Relaxed structures from a DFT study of interstitial H in amorphous In-Ga-Zn oxide (In:Ga:Zn = 3:1:1)

They can include metastable forms and reference structures, such as a clean host or a free molecule. Learned potentials proposed many of the starting structures, and made any amorphous part.

A periodic cell (Ga14HIn42O98Zn14, charge +1), relaxed in HSE06:
169
Lattice="12.9995 0 0 0 12.9995 0 0 0 12.9995" pbc="T T T"
O 2.459 2.454 0.135
O 5.4 8.404 0.128
O 12.574 2.34 0.195
O 5.148 5.604 0.169
In 0.84 4.041 0.384
In 1.667 11.348 0.443
H 7.204 6.444 0.5
O 9.811 2.658 0.637
In 9.143 4.66 0.635
O 8.585 9.455 0.688
O 8.84 12.531 0.706
O 8.071 6.714 0.832
In 12.682 8.907 0.821
Zn 3.723 1.224 0.974
O 3.56 10.445 1.121
O 11.319 10.801 1.097
In 5.582 3.871 1.167
Ga 5.218 11.337 1.156
O 2.436 4.904 1.352
O 0.214 6.976 1.415
Zn 6.841 8.802 1.408
O 10.841 7.937 1.487
O 0.962 0.013 1.765
Zn 4.847 6.746 1.802
O 4.814 12.948 1.835
In 11.427 2.361 1.886
O 7.463 4.136 1.932
O 3.066 7.765 1.889
O 12.443 4.454 2.023
O 0.837 10.206 2.04
Ga 1.784 6.432 2.115
Ga 11.563 6.264 2.216
O 4.477 2.538 2.325
O 6.416 10.51 2.254
Ga 9.02 0.017 2.407
O 9.895 5.398 2.448
In 9.944 9.715 2.365
O 10.82 0.468 2.633
In 12.309 11.896 2.631
O 6.357 7.528 2.836
O 7.697 1.129 3.044
O 4.769 5.173 3.024
In 2.681 9.643 3.025
In 8.242 6.548 3.052
In 3.074 3.93 3.206
In 5.529 1.005 3.521
O 9.033 11.416 3.493
O 1.498 2.616 3.641
In 7.943 3.156 3.603
In 1.779 0.511 3.699
O 9.108 8.347 3.702
O 1.576 5.629 3.778
O 11.265 2.892 3.868
O 11.793 6.748 4.013
O 11.602 10.251 3.978
In 0.018 4.024 4.074
O 2.354 11.468 4.11
In 7.118 10.938 4.158
Zn 5.795 8.311 4.496
O 4.218 9.518 4.505
O 3.647 0.876 4.638
O 7.568 5.222 4.58
O 1.441 8.727 4.563
O 0.04 12.683 4.585
O 6.156 2.784 4.755
O 5.8 12.332 4.752
In 5.467 5.075 4.998
In 0.511 6.881 5.129
In 10.684 8.17 5.108
Zn 10.372 11.309 5.107
Ga 10.554 1.887 5.204
In 0.644 10.567 5.304
O 8.887 2.649 5.37
O 3.572 4.093 5.408
O 6.914 9.475 5.522
In 3.949 11.656 5.483
O 10.245 0.136 5.827
O 5.038 7.037 5.807
O 0.171 4.776 6.029
In 3.24 8.454 6.045
Zn 8.801 4.969 6.085
In 3.374 2.163 6.254
Ga 7.046 2.313 6.32
O 9.343 6.934 6.268
O 9.884 9.798 6.273
O 11.917 2.18 6.427
Zn 8.238 8.632 6.549
O 1.989 6.911 6.596
O 12.2 7.806 6.646
O 2.393 10.306 6.632
In 12.792 0.283 6.674
O 1.887 0.722 6.746
O 12.367 11.219 6.847
O 7.408 0.676 7.075
Ga 12.087 3.868 7.21
In 2.78 5.073 7.186
Ga 9.17 0.265 7.328
O 5.238 2.128 7.32
O 7.499 3.871 7.26
O 10.345 4.513 7.274
O 4.46 11.83 7.504
O 4.797 5.243 7.751
O 2.427 3.168 8.01
In 5.539 7.137 8.009
In 10.248 6.699 8.115
In 10.876 10.365 8.117
In 0.448 7.297 8.228
O 7.45 7.749 8.167
O 3.924 8.433 8.216
In 5.617 0.298 8.317
Zn 5.727 3.749 8.396
O 9.399 11.828 8.42
O 9.676 1.534 8.591
In 3.134 10.491 8.576
O 12.809 0.635 8.786
In 1.993 1.109 8.79
In 9.007 3.474 8.774
O 9.871 8.69 8.9
O 12.525 3.67 8.979
O 1.893 5.923 8.966
O 11.888 6.531 9.339
O 1.316 8.826 9.352
O 2.002 12.042 9.445
Zn 11.526 1.863 9.505
O 9.287 5.413 9.527
Ga 8.215 8.685 9.613
Zn 2.818 7.583 9.679
O 4.063 0.982 9.8
O 6.976 3.515 9.835
O 6.729 12.48 9.848
In 1.434 4.112 9.909
Zn 0.143 12.088 9.936
O 11.897 10.674 9.951
O 6.701 9.506 10.184
In 8.83 12.767 10.219
O 5.744 6.46 10.373
O 4.187 10.684 10.481
O 1.594 2.048 10.629
O 10.449 3.114 10.671
O 3.513 4.335 10.736
In 11.416 5.011 10.732
In 7.633 5.609 10.684
Ga 5.962 11.064 10.713
Zn 0.082 9.233 10.778
Zn 3.364 12.384 10.826
O 10.713 0.353 11.222
O 8.235 7.615 11.174
In 3.652 2.392 11.337
O 8.239 1.413 11.424
O 9.074 11.002 11.36
Ga 6.995 2.701 11.514
O 0.341 4.791 11.55
Ga 4.362 5.741 11.516
O 3.289 7.226 11.463
Zn 6.194 8.124 11.457
Ga 9.962 1.868 11.997
O 11.548 8.996 12.02
In 11.109 11.29 11.979
O 0.163 12.136 12.031
O 7.647 4.285 12.236
O 10.397 5.815 12.372
O 1.383 9.437 12.426
In 0.959 1.036 12.509
O 5.435 2.482 12.463
In 9.799 7.833 12.609
O 6.264 11.269 12.564
O 2.851 12.884 12.573
In 3.32 8.683 12.896
Ga 8.106 11.107 12.942

A periodic cell (Ga14HIn42O98Zn14, charge +1), relaxed in r2SCAN:
169
Lattice="12.9995 0 0 0 12.9995 0 0 0 12.9995" pbc="T T T"
O 5.031 5.548 0.094
O 12.503 2.341 0.171
O 2.423 2.448 0.161
In 0.81 4.05 0.363
In 1.698 11.344 0.43
O 8.118 6.629 0.49
In 9.154 4.535 0.557
O 9.759 2.53 0.746
O 8.654 9.423 0.679
O 9.007 12.409 0.654
Zn 3.816 1.212 0.91
In 12.742 8.896 0.861
In 5.66 3.842 1.056
Zn 6.894 8.595 1.104
O 3.58 10.425 1.09
O 11.383 10.78 1.092
Ga 5.233 11.299 1.109
O 2.435 4.886 1.341
O 0.236 6.933 1.428
O 10.908 7.945 1.604
O 0.97 0.034 1.739
Zn 4.84 6.668 1.712
O 3.103 7.739 1.844
O 4.84 12.895 1.844
In 11.456 2.369 1.944
O 7.488 4.219 1.975
O 12.482 4.409 2.079
Ga 1.817 6.411 2.129
O 0.897 10.216 2.054
O 6.477 10.384 2.08
O 4.525 2.525 2.271
Ga 11.592 6.215 2.254
Ga 9.057 0.015 2.35
O 9.928 5.343 2.371
In 9.978 9.736 2.369
In 12.348 11.879 2.645
O 10.845 0.451 2.661
O 6.377 7.476 2.666
In 8.137 6.334 2.767
O 7.725 1.138 2.952
O 4.792 5.152 2.983
In 2.801 9.662 3.012
In 3.091 3.893 3.167
O 8.986 11.4 3.447
In 5.56 1.007 3.497
In 8.025 3.146 3.616
In 1.81 0.49 3.675
O 9.107 8.191 3.668
O 1.503 2.61 3.751
O 1.6 5.603 3.797
O 11.194 2.945 3.919
O 11.555 10.242 3.94
In 7.005 10.88 4.014
O 11.801 6.672 4.068
O 2.414 11.458 4.108
In 0.004 4.038 4.176
H 8.361 8.587 4.257
Zn 5.832 8.142 4.401
O 1.567 8.733 4.481
O 4.379 9.482 4.493
O 3.681 0.876 4.613
O 7.645 5.222 4.567
O 0.068 12.649 4.572
O 6.172 2.792 4.701
O 5.822 12.309 4.749
In 5.52 4.986 4.947
Zn 10.316 11.34 5.038
In 0.591 6.954 5.082
O 7.295 9.188 5.135
In 10.717 8.101 5.227
Ga 10.529 1.921 5.269
In 0.671 10.476 5.35
O 8.83 2.585 5.435
O 3.571 4.102 5.393
In 3.934 11.745 5.548
O 5.118 6.94 5.787
O 10.287 0.135 5.86
In 3.351 8.428 6.039
O 0.086 4.865 6.139
In 3.303 2.172 6.214
Zn 8.773 5.09 6.171
O 9.876 9.839 6.204
Ga 6.981 2.368 6.339
O 11.927 2.243 6.444
O 9.458 6.957 6.451
O 12.457 8.205 6.469
In 12.776 0.309 6.636
O 2.034 6.943 6.576
O 2.476 10.294 6.609
O 1.904 0.643 6.715
Zn 8.269 8.743 6.77
O 12.455 11.245 6.873
O 7.366 0.711 7.061
In 2.65 5.058 7.143
O 5.159 2.156 7.248
Ga 9.121 0.282 7.309
Ga 11.915 3.948 7.269
O 7.322 3.982 7.255
O 10.13 4.373 7.412
O 4.515 11.864 7.56
O 2.313 3.136 7.984
O 4.576 5.237 7.973
In 5.619 6.99 7.997
In 10.926 10.438 8.042
O 7.494 7.632 8.142
In 0.161 7.273 8.198
O 4.007 8.406 8.203
In 5.619 0.431 8.381
O 9.365 11.826 8.388
Zn 5.586 3.746 8.466
In 9.555 6.845 8.587
In 3.19 10.468 8.566
O 9.597 1.5 8.654
O 12.768 0.632 8.779
In 1.968 1.069 8.775
O 9.668 8.982 8.802
In 8.761 3.427 8.87
O 1.648 5.909 8.901
O 12.415 3.695 9.025
O 11.538 6.558 9.268
O 1.202 8.754 9.295
O 1.986 11.986 9.433
Zn 11.476 1.865 9.492
Zn 2.705 7.502 9.473
O 6.754 2.793 9.65
O 4.001 0.958 9.795
O 8.951 5.264 9.833
In 1.377 4.072 9.88
Zn 0.124 12.071 9.925
O 6.733 12.502 9.854
O 11.863 10.665 9.966
O 6.705 9.543 10.14
Ga 8.529 9.359 10.166
In 8.833 12.828 10.173
O 5.848 6.363 10.377
O 4.178 10.627 10.518
O 1.54 2.018 10.626
O 3.45 4.322 10.682
In 11.368 4.933 10.669
Ga 5.944 11.105 10.702
O 10.434 3 10.761
Zn 0.075 9.203 10.765
Zn 3.328 12.346 10.821
O 8.732 7.758 11.022
Zn 5.628 8.228 11.015
O 3.504 7.357 11.204
O 10.693 0.235 11.266
In 3.588 2.377 11.333
O 8.989 10.87 11.265
Ga 4.362 5.711 11.403
In 7.658 5.976 11.369
Ga 6.913 2.497 11.45
O 0.327 4.819 11.525
O 8.238 1.278 11.58
In 11.137 11.254 12.01
O 0.201 12.116 12.017
Ga 9.976 1.762 12.089
O 11.601 8.975 12.052
O 7.497 4.075 12.24
O 10.52 5.677 12.422
O 1.397 9.407 12.405
In 0.935 1.031 12.547
O 5.361 2.323 12.477
O 6.286 11.341 12.532
O 2.894 12.891 12.569
In 9.923 7.715 12.732
In 3.308 8.654 12.847
O 5.39 8.452 12.9
Ga 8.08 11.053 12.974

A periodic cell (Ga14HIn42O98Zn14, charge +1), relaxed in HSE06:
169
Lattice="12.9995 0 0 0 12.9995 0 0 0 12.9995" pbc="T T T"
O 2.446 2.444 0.128
O 4.987 5.532 0.109
O 12.554 2.322 0.211
In 0.814 4.035 0.364
In 1.689 11.338 0.443
O 8.119 6.616 0.489
In 9.147 4.547 0.561
O 9.792 2.562 0.715
O 8.642 9.429 0.708
O 8.979 12.424 0.659
Zn 3.848 1.223 0.873
In 12.729 8.902 0.867
In 5.68 3.838 1.017
Zn 6.87 8.617 1.137
O 3.563 10.416 1.106
O 11.381 10.796 1.078
Ga 5.215 11.292 1.115
O 2.406 4.871 1.36
O 0.222 6.946 1.434
O 10.9 7.949 1.599
Zn 4.833 6.664 1.723
O 0.974 0.017 1.756
O 4.842 12.902 1.826
In 11.452 2.375 1.938
O 3.076 7.727 1.859
O 7.484 4.214 1.967
O 12.476 4.419 2.076
Ga 1.791 6.399 2.136
O 0.89 10.206 2.053
O 6.437 10.379 2.104
O 4.553 2.542 2.247
Ga 11.59 6.226 2.27
Ga 9.053 0.012 2.353
O 9.924 5.357 2.365
In 9.996 9.736 2.378
O 10.837 0.46 2.644
In 12.336 11.898 2.635
O 6.383 7.463 2.68
In 8.135 6.33 2.768
O 7.715 1.139 2.936
O 4.776 5.162 3.004
In 2.768 9.645 3.024
In 3.114 3.891 3.159
O 8.979 11.398 3.438
In 5.553 1.007 3.472
In 7.985 3.135 3.603
In 1.817 0.495 3.668
O 1.541 2.614 3.736
O 9.117 8.187 3.686
O 1.581 5.611 3.803
O 11.265 2.898 3.921
O 11.544 10.302 3.893
In 7.021 10.889 4.002
O 11.803 6.708 4.069
O 2.433 11.463 4.101
In 0.037 4.028 4.153
H 8.375 8.587 4.252
Zn 5.828 8.151 4.414
O 1.52 8.767 4.526
O 4.339 9.445 4.491
O 3.681 0.878 4.608
O 7.637 5.207 4.552
O 0.098 12.654 4.583
O 6.164 2.776 4.692
O 5.82 12.305 4.705
In 5.524 5.001 4.938
Zn 10.318 11.32 5.044
In 0.584 6.945 5.109
O 7.289 9.213 5.13
Ga 10.532 1.902 5.254
In 10.691 8.03 5.28
In 0.715 10.547 5.341
O 8.837 2.579 5.386
O 3.599 4.1 5.406
In 3.959 11.757 5.517
O 10.256 0.123 5.843
O 5.144 6.935 5.804
In 3.324 8.442 6.049
O 0.046 4.836 6.102
In 3.322 2.176 6.21
Zn 8.768 5.058 6.167
O 9.905 9.803 6.211
Ga 6.986 2.351 6.315
O 11.898 2.196 6.469
O 2.082 6.906 6.533
O 9.408 6.929 6.49
O 12.412 8.076 6.521
In 12.798 0.306 6.647
O 2.513 10.334 6.609
O 1.909 0.677 6.723
Zn 8.252 8.763 6.766
O 12.449 11.24 6.854
O 7.376 0.711 7.056
O 5.169 2.153 7.241
Ga 11.911 3.919 7.25
O 7.332 3.952 7.233
In 2.712 5.065 7.163
Ga 9.127 0.277 7.31
O 10.127 4.323 7.395
O 4.569 11.907 7.513
O 2.346 3.15 7.983
O 4.608 5.271 8.017
In 5.609 7.034 7.989
In 10.934 10.436 8.051
In 0.098 7.197 8.248
O 7.465 7.697 8.162
O 3.99 8.436 8.201
In 5.643 0.456 8.391
Zn 5.617 3.753 8.434
O 9.384 11.828 8.39
In 3.293 10.54 8.528
In 9.508 6.86 8.617
O 9.593 1.49 8.66
O 12.79 0.621 8.778
In 1.98 1.083 8.772
In 8.765 3.417 8.847
O 9.684 8.986 8.826
O 1.646 5.899 8.88
O 12.431 3.691 9.005
O 11.474 6.507 9.298
O 1.103 8.673 9.315
O 2.017 11.992 9.403
Zn 11.486 1.867 9.46
Zn 2.669 7.537 9.482
O 6.767 2.792 9.638
O 4.011 0.975 9.791
O 8.864 5.258 9.788
O 6.757 12.513 9.847
In 1.377 4.075 9.869
Zn 0.159 12.056 9.92
O 11.868 10.676 9.972
Ga 8.541 9.36 10.185
O 6.722 9.555 10.189
In 8.852 12.826 10.174
O 5.847 6.391 10.428
O 4.218 10.683 10.474
O 1.554 2.023 10.613
O 10.447 3 10.744
O 3.433 4.348 10.693
In 11.378 4.908 10.685
Ga 5.976 11.128 10.716
Zn 0.04 9.181 10.787
Zn 3.326 12.366 10.819
O 8.733 7.753 11.032
Zn 5.639 8.244 11.062
O 3.481 7.375 11.214
O 10.685 0.233 11.278
In 3.594 2.408 11.305
O 8.999 10.873 11.277
Ga 6.922 2.503 11.433
Ga 4.349 5.736 11.411
In 7.663 5.968 11.368
O 0.325 4.786 11.525
O 8.244 1.287 11.561
In 11.153 11.265 12.007
O 0.215 12.126 12.017
Ga 9.972 1.77 12.07
O 11.579 8.976 12.073
O 7.484 4.077 12.247
O 5.362 2.329 12.446
O 10.475 5.673 12.387
O 1.389 9.407 12.425
In 0.964 1.027 12.539
O 6.29 11.33 12.549
O 2.884 12.868 12.575
In 9.91 7.708 12.743
O 5.356 8.445 12.939
In 3.279 8.636 12.879
Ga 8.09 11.052 12.982

A periodic cell (Ga14HIn42O98Zn14, charge +1), relaxed in r2SCAN:
169
Lattice="12.9995 0 0 0 12.9995 0 0 0 12.9995" pbc="T T T"
O 5.184 5.576 0.035
Ga 8.083 11.074 0.006
O 12.503 2.416 0.112
O 5.542 8.273 0.072
O 2.409 2.447 0.231
In 0.854 4.075 0.408
In 1.718 11.343 0.367
In 9.096 4.72 0.546
O 9.728 2.699 0.563
O 8.744 12.6 0.613
O 8.182 6.725 0.739
In 12.777 8.898 0.818
O 8.647 9.485 0.757
O 3.622 10.433 1.036
Zn 3.601 1.181 1.128
O 11.306 10.83 1.077
In 5.511 3.876 1.235
Ga 5.242 11.353 1.171
O 2.519 4.927 1.311
O 0.264 6.943 1.407
Zn 6.878 8.836 1.41
O 10.953 7.955 1.574
O 0.997 0.056 1.684
In 11.36 2.447 1.838
O 7.466 4.096 1.828
Zn 4.892 6.773 1.785
O 3.143 7.797 1.799
O 4.783 12.929 1.889
O 12.48 4.437 2.035
O 0.877 10.256 1.986
Ga 1.874 6.472 2.075
Ga 11.598 6.226 2.242
O 6.475 10.553 2.251
Ga 8.992 0.031 2.353
O 4.441 2.494 2.391
O 9.921 5.342 2.412
In 10.009 9.711 2.438
O 10.789 0.503 2.495
In 12.309 11.956 2.588
O 6.399 7.555 2.8
O 4.84 5.146 2.957
In 8.26 6.543 2.963
In 2.752 9.665 2.971
O 7.707 1.169 3.051
In 3.071 3.969 3.205
O 9.036 11.442 3.474
In 5.575 0.983 3.572
In 7.937 3.22 3.617
In 1.771 0.496 3.675
O 1.533 2.615 3.728
O 1.611 5.641 3.738
O 9.149 8.302 3.736
O 11.344 2.86 3.859
O 11.646 10.322 3.943
In 0.037 4.051 4.118
O 11.784 6.612 4.075
O 2.296 11.455 4.098
In 7.142 10.866 4.216
O 1.514 8.716 4.423
Zn 5.784 8.249 4.485
O 4.292 9.62 4.476
O 12.988 12.772 4.529
O 3.66 0.783 4.619
O 7.599 5.252 4.564
O 6.15 2.834 4.814
O 5.872 12.323 4.834
In 5.466 5.067 5.065
In 0.571 6.956 5.058
Zn 10.381 11.32 5.098
Ga 10.558 1.957 5.219
In 10.64 8.067 5.223
In 0.597 10.466 5.276
O 8.964 2.829 5.375
O 3.485 4.091 5.355
O 4.723 6.961 5.457
In 3.948 11.627 5.473
O 6.894 9.381 5.573
O 10.231 0.18 5.803
In 3.343 8.444 6.049
In 3.27 2.162 6.121
O 0.216 4.835 6.088
Zn 8.906 4.926 6.063
O 9.818 9.807 6.225
O 9.378 6.89 6.444
O 11.908 2.248 6.47
Ga 6.818 2.437 6.509
O 12.371 8.13 6.491
In 12.75 0.312 6.618
O 1.948 7.011 6.625
O 2.357 10.26 6.594
O 1.835 0.767 6.746
Zn 8.116 8.479 6.668
O 12.331 11.258 6.797
In 2.84 5.206 7.095
O 7.4 0.81 7.185
Ga 12.079 3.954 7.241
Ga 9.151 0.287 7.3
O 5.08 1.984 7.257
O 7.571 3.941 7.319
O 10.339 4.519 7.444
O 4.891 4.973 7.543
O 4.419 11.743 7.543
In 10.832 10.38 8.035
O 2.625 3.186 8.089
O 7.268 7.326 8.085
In 0.277 7.271 8.176
In 5.603 0.218 8.319
O 3.968 8.489 8.299
O 9.309 11.833 8.403
In 9.674 6.76 8.538
O 9.755 1.478 8.605
In 3.021 10.414 8.577
Zn 4.574 3.323 8.721
In 6.617 5.39 8.696
O 12.814 0.615 8.777
In 1.996 1.065 8.8
In 9.096 3.402 8.802
O 1.823 5.907 8.904
Zn 5.767 8.205 8.9
O 9.63 8.86 8.865
O 12.606 3.691 8.989
O 11.637 6.556 9.311
O 1.248 8.784 9.302
Zn 11.609 1.907 9.447
O 1.98 12 9.465
O 8.636 5.262 9.602
Zn 2.78 7.535 9.599
O 6.285 3.381 9.655
O 4.041 0.968 9.797
In 1.508 4.077 9.884
O 6.721 9.55 9.93
O 11.824 10.665 9.931
Zn 0.105 12.052 9.907
O 6.641 12.447 9.946
Ga 8.511 9.322 10.22
In 8.73 12.839 10.181
O 5.672 6.436 10.357
O 10.547 3.135 10.622
O 3.575 4.187 10.621
O 4.108 10.547 10.608
O 1.591 2.016 10.654
In 11.589 5.003 10.763
Zn 0.102 9.234 10.764
Ga 5.897 10.943 10.751
Zn 3.378 12.32 10.813
H 8.201 4.854 11.006
O 8.203 1.707 11.142
O 8.519 7.785 11.207
O 10.539 0.285 11.285
Ga 6.832 2.907 11.32
O 8.962 10.872 11.28
Ga 4.266 5.691 11.409
O 3.136 7.126 11.428
In 3.631 2.26 11.481
O 0.505 4.854 11.543
Ga 9.904 1.918 11.934
O 7.716 4.541 11.85
O 11.607 9.007 12.031
In 11.112 11.28 11.986
O 0.154 12.143 11.986
In 6.83 6.853 12.11
O 10.598 5.748 12.425
O 1.458 9.444 12.357
In 0.891 1.046 12.542
O 5.461 2.565 12.5
O 2.889 12.95 12.53
O 6.262 11.2 12.572
In 9.927 7.752 12.732
In 3.487 8.713 12.711

A periodic cell (Ga14HIn42O98Zn14, charge +1), relaxed in HSE06:
169
Lattice="12.9995 0 0 0 12.9995 0 0 0 12.9995" pbc="T T T"
O 5.181 5.549 0.025
Ga 8.081 11.062 0.01
O 5.511 8.227 0.123
O 2.439 2.435 0.203
O 12.555 2.384 0.151
In 0.854 4.053 0.407
In 1.706 11.322 0.381
O 9.773 2.728 0.535
In 9.095 4.725 0.562
O 8.687 12.597 0.634
O 8.166 6.715 0.756
In 12.765 8.896 0.823
O 8.643 9.487 0.785
Zn 3.644 1.179 1.092
O 3.609 10.409 1.054
O 11.302 10.842 1.073
In 5.527 3.864 1.22
Ga 5.231 11.331 1.167
O 2.491 4.906 1.325
O 0.256 6.951 1.413
Zn 6.873 8.825 1.43
O 10.95 7.962 1.571
O 0.988 0.033 1.703
In 11.364 2.427 1.827
O 7.472 4.044 1.81
Zn 4.907 6.768 1.79
O 3.123 7.773 1.834
O 4.805 12.922 1.867
O 12.476 4.444 2.028
O 0.871 10.235 1.988
Ga 1.85 6.449 2.085
Ga 11.596 6.234 2.251
O 6.443 10.531 2.26
Ga 8.972 0.022 2.361
O 4.464 2.493 2.378
O 9.915 5.358 2.416
In 10.022 9.716 2.447
O 10.768 0.494 2.478
In 12.292 11.971 2.585
O 6.406 7.544 2.828
O 4.842 5.133 2.942
In 8.272 6.56 2.981
In 2.72 9.651 2.993
O 7.695 1.163 3.067
In 3.093 3.958 3.199
O 9.02 11.432 3.475
In 5.57 0.973 3.558
In 7.906 3.213 3.617
In 1.774 0.493 3.67
O 1.573 2.609 3.714
O 1.607 5.637 3.746
O 9.179 8.3 3.74
O 11.455 2.769 3.841
O 11.642 10.368 3.926
In 0.073 4.032 4.085
O 11.785 6.653 4.066
O 2.306 11.458 4.093
In 7.137 10.866 4.198
O 7.574 5.255 4.547
Zn 5.757 8.251 4.502
O 1.476 8.734 4.463
O 4.254 9.602 4.491
O 0.014 12.764 4.547
O 3.656 0.787 4.617
O 6.152 2.83 4.826
O 5.858 12.309 4.796
In 5.462 5.089 5.036
In 0.558 6.942 5.071
Zn 10.373 11.317 5.108
Ga 10.579 1.948 5.194
In 10.633 8.046 5.248
O 9.039 2.902 5.299
In 0.606 10.513 5.27
O 3.504 4.093 5.356
In 3.957 11.623 5.448
O 4.698 6.958 5.471
O 6.908 9.385 5.543
O 10.184 0.192 5.784
O 0.183 4.811 6.037
Zn 8.911 4.907 6.041
In 3.274 2.171 6.113
In 3.308 8.445 6.062
O 9.842 9.792 6.242
O 9.357 6.879 6.448
O 11.887 2.217 6.489
Ga 6.773 2.451 6.533
O 12.34 8.034 6.523
In 12.772 0.313 6.628
O 1.948 6.985 6.618
O 2.369 10.282 6.597
Zn 8.097 8.474 6.668
O 1.836 0.808 6.758
O 12.321 11.265 6.792
In 2.886 5.222 7.104
O 7.39 0.829 7.18
Ga 12.083 3.939 7.215
Ga 9.143 0.311 7.3
O 5.062 1.984 7.268
O 7.584 3.926 7.318
O 10.355 4.525 7.436
O 4.45 11.779 7.5
O 4.914 4.981 7.553
In 10.821 10.392 8.049
O 2.631 3.209 8.082
O 7.242 7.333 8.08
In 0.267 7.231 8.194
In 5.61 0.23 8.326
O 3.951 8.518 8.307
O 9.32 11.859 8.403
In 9.698 6.756 8.52
In 3.091 10.477 8.546
O 9.745 1.498 8.605
Zn 4.572 3.34 8.721
In 6.634 5.4 8.698
O 12.825 0.612 8.776
In 1.996 1.085 8.802
In 9.123 3.428 8.779
O 1.833 5.907 8.899
Zn 5.757 8.219 8.913
O 9.646 8.848 8.889
O 12.624 3.685 8.958
O 11.627 6.524 9.327
O 1.184 8.74 9.315
Zn 11.62 1.926 9.407
O 1.993 12.017 9.438
O 8.645 5.274 9.579
Zn 2.748 7.573 9.613
O 6.275 3.414 9.665
O 4.044 0.995 9.799
In 1.498 4.087 9.872
O 6.737 9.571 9.915
O 11.817 10.678 9.936
Zn 0.121 12.045 9.902
O 6.662 12.469 9.938
Ga 8.514 9.316 10.231
In 8.741 12.841 10.187
O 5.69 6.441 10.37
O 4.146 10.627 10.521
O 1.601 2.024 10.648
O 10.563 3.144 10.61
O 3.558 4.212 10.617
Ga 5.923 10.965 10.738
In 11.577 5.007 10.789
Zn 0.071 9.214 10.774
Zn 3.365 12.35 10.812
H 8.212 4.856 11.014
O 8.204 1.714 11.136
O 10.517 0.28 11.306
Ga 6.841 2.917 11.31
O 8.492 7.812 11.257
O 8.963 10.871 11.288
Ga 4.275 5.702 11.398
O 3.159 7.142 11.43
In 3.638 2.301 11.456
O 0.488 4.819 11.544
O 7.736 4.54 11.847
Ga 9.9 1.932 11.912
O 11.59 9.012 12.049
In 11.12 11.285 11.988
O 0.159 12.142 11.989
In 6.821 6.849 12.132
O 10.572 5.76 12.426
O 1.454 9.426 12.38
In 0.923 1.029 12.539
O 5.463 2.569 12.479
O 2.868 12.91 12.548
O 6.257 11.164 12.569
In 9.913 7.754 12.752
In 3.446 8.656 12.793
